Relaxed crystal structures

BaRu2O6 (P-31m), relaxed in r2SCAN:
{"group": "P-31m", "cell": {"a": 5.248, "c": 5.636}, "sites": [["Ba", "1a", 0, 0, 0], ["Ru", "2d", "1/3", "2/3", 0.5], ["O", "6k", 0.385, 0, 0.3123]]}

Ba3Ru8O24 (P2/m), relaxed in r2SCAN:
{"group": "P2/m", "cell": {"a": 5.209, "b": 9.061, "c": 11.362, "beta": 90.34}, "sites": [["Ba", "1a", 0, 0, 0], ["Ba", "1c", 0, 0, 0.5], ["Ba", "1e", 0.5, 0.5, 0], ["Ru", "4o", 0.0003, 0.3362, 0.7492], ["Ru", "4o", 0.4993, 0.1668, 0.2492], ["O", "2m", 0.3832, 0, 0.3419], ["O", "2m", 0.3949, 0, 0.8474], ["O", "2n", 0.0977, 0.5, 0.6565], ["O", "2n", 0.1084, 0.5, 0.1504], ["O", "4o", 0.1868, 0.1893, 0.6614], ["O", "4o", 0.1917, 0.1959, 0.1544], ["O", "4o", 0.3027, 0.3067, 0.8446], ["O", "4o", 0.3094, 0.3073, 0.3362]]}

Ba3RuO5 (P4/mmm), relaxed in r2SCAN:
{"group": "P4/mmm", "cell": {"a": 3.984, "c": 9.441}, "sites": [["Ba", "1a", 0, 0, 0], ["Ba", "2h", 0.5, 0.5, 0.2926], ["Ru", "1b", 0, 0, 0.5], ["O", "1c", 0.5, 0.5, 0], ["O", "2e", 0, 0.5, 0.5], ["O", "2g", 0, 0, 0.2815]]}

Ba5Ru9O28 (P1), relaxed in r2SCAN:
{"group": "P1", "cell": {"a": 5.221, "b": 5.247, "c": 27.361, "alpha": 90, "beta": 90.09, "gamma": 119.63}, "sites": [["Ba", "1a", 0, 0, 0], ["Ba", "1a", 0.0004, 0.9944, 0.2062], ["Ba", "1a", 0.0011, 0.9971, 0.3814], ["Ba", "1a", 0.0031, 0.0009, 0.7938], ["Ba", "1a", 0.0062, 0.0017, 0.5876], ["Ru", "1a", 0.3307, 0.6668, 0.1031], ["Ru", "1a", 0.3351, 0.668, 0.8969], ["Ru", "1a", 0.338, 0.6689, 0.6907], ["Ru", "1a", 0.3422, 0.6694, 0.4846], ["Ru", "1a", 0.4183, 0.6774, 0.2938], ["Ru", "1a", 0.6642, 0.3323, 0.1028], ["Ru", "1a", 0.6682, 0.3328, 0.8969], ["Ru", "1a", 0.6711, 0.3337, 0.6907], ["Ru", "1a", 0.6755, 0.3349, 0.4848], ["O", "1a", 0.0035, 0.386, 0.9356], ["O", "1a", 0.0027, 0.6157, 0.6521], ["O", "1a", 0.0064, 0.387, 0.7294], ["O", "1a", 0.0068, 0.6171, 0.4457], ["O", "1a", 0.0109, 0.3907, 0.5236], ["O", "1a", 0.1416, 0.3045, 0.2937], ["O", "1a", 0.3755, 0.0014, 0.14], ["O", "1a", 0.3838, 0.3872, 0.0641], ["O", "1a", 0.3853, 0.3852, 0.8583], ["O", "1a", 0.3876, 0.0012, 0.9357], ["O", "1a", 0.3881, 0.3859, 0.6521], ["O", "1a", 0.3906, 0.002, 0.7295], ["O", "1a", 0.3927, 0.0024, 0.5232], ["O", "1a", 0.3927, 0.386, 0.4454], ["O", "1a", 0.4244, 0.8583, 0.3486], ["O", "1a", 0.4238, 0.8588, 0.2392], ["O", "1a", 0.6131, 0.9983, 0.0645], ["O", "1a", 0.614, 0.6148, 0.142], ["O", "1a", 0.6156, 0.9997, 0.8582], ["O", "1a", 0.6181, 0.6158, 0.9355], ["O", "1a", 0.6186, 0.0005, 0.652], ["O", "1a", 0.6209, 0.6165, 0.7294], ["O", "1a", 0.6217, 0.6148, 0.5236], ["O", "1a", 0.6321, 0.0026, 0.4477], ["O", "1a", 0.7646, 0.6858, 0.2938], ["O", "1a", 0.9964, 0.6116, 0.0641], ["O", "1a", 0.9982, 0.384, 0.1422], ["O", "1a", 0.9998, 0.6147, 0.8582]]}

Ba5Ru8O24(O2)2 (C2/m), relaxed in r2SCAN:
{"group": "C2/m", "cell": {"a": 5.216, "b": 9.085, "c": 26.603, "beta": 95.36}, "sites": [["Ba", "4i", 0.2915, 0, 0.0726], ["Ba", "4i", 0.3954, 0, 0.2864], ["Ba", "2d", 0, 0.5, 0.5], ["Ru", "8j", 0.3421, 0.3335, 0.1798], ["Ru", "8j", 0.4478, 0.3336, 0.3932], ["O", "8j", 0.7805, 0.0736, 0.0357], ["O", "4i", 0.6985, 0, 0.1416], ["O", "8j", 0.1326, 0.1909, 0.1395], ["O", "4i", 0.9773, 0, 0.2197], ["O", "8j", 0.5552, 0.1941, 0.2202], ["O", "4i", 0.8134, 0, 0.3531], ["O", "8j", 0.2373, 0.1922, 0.3532], ["O", "4i", 0.0821, 0, 0.4333], ["O", "8j", 0.6585, 0.1923, 0.4332]]}

Ba3Ru2O6(O2)3 (C2/m), relaxed in r2SCAN:
{"group": "C2/m", "cell": {"a": 5.139, "b": 8.994, "c": 12.905, "beta": 89.92}, "sites": [["Ba", "2a", 0, 0, 0], ["Ba", "4i", 0.4988, 0, 0.2775], ["Ru", "4h", 0, 0.1666, 0.5], ["O", "4i", 0.4995, 0, 0.0542], ["O", "8j", 0.0017, 0.0764, 0.2015], ["O", "4i", 0.8707, 0, 0.4215], ["O", "8j", 0.3098, 0.1913, 0.4156]]}

Ba5Ru4O15 (R-3m), relaxed in r2SCAN:
{"group": "R-3m", "cell": {"a": 5.783, "c": 36.543}, "sites": [["Ba", "3a", 0, 0, 0], ["Ba", "6c", 0, 0, 0.4057], ["Ba", "6c", 0, 0, 0.1381], ["Ru", "6c", 0, 0, 0.3045], ["Ru", "6c", 0, 0, 0.2306], ["O", "9e", 0.5, 0, 0], ["O", "18h", 0.8166, 0.1834, 0.0623], ["O", "18h", 0.5107, 0.4893, 0.1293]]}

Ba5Ru4O15 (R-3m), relaxed in r2SCAN:
{"group": "R-3m", "cell": {"a": 5.717, "c": 35.481}, "sites": [["Ba", "3a", 0, 0, 0], ["Ba", "6c", 0, 0, 0.4028], ["Ba", "6c", 0, 0, 0.1962], ["Ru", "6c", 0, 0, 0.3007], ["Ru", "6c", 0, 0, 0.0991], ["O", "9e", 0.5, 0, 0], ["O", "18h", 0.8276, 0.1724, 0.0629], ["O", "18h", 0.1544, 0.8456, 0.1273]]}

Ba8Ru7O24 (P-3m1), relaxed in r2SCAN:
{"group": "P-3m1", "cell": {"a": 5.737, "c": 19.027}, "sites": [["Ba", "2d", "1/3", "2/3", 0.0618], ["Ba", "2d", "1/3", "2/3", 0.8145], ["Ba", "2c", 0, 0, 0.3205], ["Ba", "2d", "1/3", "2/3", 0.4453], ["Ru", "1a", 0, 0, 0], ["Ru", "2c", 0, 0, 0.1333], ["Ru", "2d", "1/3", "2/3", 0.2513], ["Ru", "2d", "1/3", "2/3", 0.6261], ["O", "6i", 0.8449, 0.1551, 0.0683], ["O", "6i", 0.1701, 0.8299, 0.1894], ["O", "6i", 0.495, 0.505, 0.3067], ["O", "6i", 0.8205, 0.1795, 0.4269]]}

Ba8Ru7O24 (R-3m), relaxed in r2SCAN:
{"group": "R-3m", "cell": {"a": 5.722, "c": 56.555}, "sites": [["Ba", "6c", 0, 0, 0.3124], ["Ba", "6c", 0, 0, 0.3961], ["Ba", "6c", 0, 0, 0.1065], ["Ba", "6c", 0, 0, 0.1833], ["Ru", "3a", 0, 0, 0], ["Ru", "6c", 0, 0, 0.0448], ["Ru", "6c", 0, 0, 0.2484], ["Ru", "6c", 0, 0, 0.4604], ["O", "18h", 0.1554, 0.8446, 0.023], ["O", "18h", 0.83, 0.17, 0.0639], ["O", "18h", 0.5047, 0.4953, 0.1036], ["O", "18h", 0.1739, 0.8261, 0.1434]]}

Ba8Ru7O24 (P3m1), relaxed in r2SCAN:
{"group": "P3m1", "cell": {"a": 5.718, "c": 18.805}, "sites": [["Ba", "1a", 0, 0, 0.981], ["Ba", "1c", "2/3", "1/3", 0.1114], ["Ba", "1b", "1/3", "2/3", 0.248], ["Ba", "1a", 0, 0, 0.3706], ["Ba", "1b", "1/3", "2/3", 0.4926], ["Ba", "1c", "2/3", "1/3", 0.6219], ["Ba", "1a", 0, 0, 0.7473], ["Ba", "1b", "1/3", "2/3", 0.8753], ["Ru", "1b", "1/3", "2/3", 0.0574], ["Ru", "1a", 0, 0, 0.1816], ["Ru", "1c", "2/3", "1/3", 0.3012], ["Ru", "1c", "2/3", "1/3", 0.4402], ["Ru", "1a", 0, 0, 0.559], ["Ru", "1b", "1/3", "2/3", 0.6824], ["Ru", "1c", "2/3", "1/3", 0.8109], ["O", "3d", 0.4877, 0.5123, 0.0037], ["O", "3d", 0.1622, 0.8378, 0.1256], ["O", "3d", 0.8367, 0.1633, 0.2442], ["O", "3d", 0.5143, 0.4857, 0.3701], ["O", "3d", 0.8383, 0.1617, 0.4991], ["O", "3d", 0.168, 0.832, 0.6193], ["O", "3d", 0.4945, 0.5055, 0.7395], ["O", "3d", 0.8265, 0.1735, 0.8595]]}
